Relaxed crystal structures

Nd2SbTe (P4/mmm), relaxed in r2SCAN+rVV10:
{"group": "P4/mmm", "cell": {"a": 4.496, "c": 6.352}, "sites": [["Nd", "1a", 0, 0, 0], ["Nd", "1d", 0.5, 0.5, 0.5], ["Sb", "1b", 0, 0, 0.5], ["Te", "1c", 0.5, 0.5, 0]]}

Zr4B2SbTe (P-6m2), relaxed in r2SCAN+rVV10:
{"group": "P-6m2", "cell": {"a": 3.595, "c": 13.684}, "sites": [["Sb", "1c", "1/3", "2/3", 0], ["Zr", "2i", "2/3", "1/3", 0.1605], ["B", "2g", 0, 0, 0.2533], ["Zr", "2h", "1/3", "2/3", 0.3464], ["Te", "1f", "2/3", "1/3", 0.5]]}

Zr2BTe (P63/mmc), relaxed in r2SCAN+rVV10:
{"group": "P6_3/mmc", "cell": {"a": 3.653, "c": 13.353}, "sites": [["Zr", "4f", "1/3", "2/3", 0.5938], ["B", "2a", 0, 0, 0], ["Te", "2c", "1/3", "2/3", 0.25]]}

In5Sb4Te (I-4), relaxed in r2SCAN+rVV10:
{"group": "I-4", "cell": {"a": 10.458, "c": 6.622}, "sites": [["Te", "2a", 0, 0, 0], ["Sb", "8g", 0.1994, 0.3996, 0.0034], ["In", "2c", 0, 0.5, 0.25], ["In", "8g", 0.2066, 0.8985, 0.2568]]}

HgIn3Sb3Te (R3m), relaxed in r2SCAN+rVV10:
{"group": "R3m", "cell": {"a": 4.616, "c": 45.307}, "sites": [["In", "3a", 0, 0, 0], ["Te", "3a", 0, 0, 0.0622], ["Hg", "3a", 0, 0, 0.753], ["Sb", "3a", 0, 0, 0.8135], ["In", "3a", 0, 0, 0.5005], ["Sb", "3a", 0, 0, 0.5631], ["In", "3a", 0, 0, 0.2505], ["Sb", "3a", 0, 0, 0.3131]]}

HgInSbTe (Pmm2), relaxed in r2SCAN+rVV10:
{"group": "Pmm2", "cell": {"a": 4.69, "b": 4.619, "c": 6.467}, "sites": [["Hg", "1a", 0, 0, 0], ["Sb", "1c", 0.5, 0, 0.2176], ["In", "1d", 0.5, 0.5, 0.4622], ["Te", "1b", 0, 0.5, 0.7219]]}
